Orthorhombic BaYCuTe2Se from first principles

This crystal was derived from BaScCuTe3 (Cmcm; itself a constructed crystal) by replacing 33.3% of the Te by Se in an ordered pattern, then replacing Sc by Y.

How was it computed?
The geometry is from r2SCAN (VASP, 520 eV cutoff) under symmetry constraints. Single-point runs followed with the hybrid HSE06 (VASP). Values from PBEsol (GPAW) and the machine-learned potential PET-OMat-S follow a separate relaxation.

Computing times, on virtual CPUs of a shared Intel Xeon server
Method | k-points | One run
r2SCAN (VASP) | 6×6×3 | not given
r2SCAN (GPAW) | 6×6×3 | 34 min on 8 CPUs
PBEsol (GPAW) | 6×6×3 | 3.3 min on 6 CPUs
HSE06 (VASP) | 4×4×1 | not given
PET-OMat-S | n/a | under 1 s on 1 CPU
One run is the wall time to compute the 12-atom cell from scratch, at fixed geometry with those k-points, plus any analysis of its bands, orbitals and charges, which differs between methods.

Spin-orbit coupling is left out of the properties listed below, though the crystal holds Te.

Where are the atoms?
The crystal is orthorhombic, Cmc21 (No. 36), with a = 4.322 Å, b = 14.711 Å, c = 11.357 Å. Its sites are Y 4a (0, 0.0000, 0.4922); Cu 4a (0, 0.4704, 0.2486); Te 4a (0, 0.0761, 0.2420), 4a (0, 0.3590, 0.0641); Se 4a (0, 0.3802, 0.4302); Ba 4a (0, 0.2396, 0.7728). Y has 2 Se at 2.88 and 4 Te at 3.05 to 3.10 Å.

What is known of its stability?
At 0 K, PET-OMat-S finds no imaginary vibration in a supercell of 48 atoms.

What does the calculation predict?
Band gap (eV): r2SCAN gives 0.92, HSE06 gives 1.35, PBEsol gives 0.48
Formation energy (eV/atom): r2SCAN gives −1.601, PBEsol gives −1.363, PET-OMat-S gives −1.359
Volume per atom (Å³): r2SCAN gives 30.09, PBEsol gives 28.69, PET-OMat-S gives 30.32
Bulk modulus (GPa): PET-OMat-S gives 36
Harmonic-mean electron mass (m_e): r2SCAN gives 0.569, PBEsol gives 0.614
Harmonic-mean hole mass (m_e): r2SCAN gives 0.41, PBEsol gives 0.33

In r2SCAN the gap is indirect; the valence edge is mainly Te p and Cu d.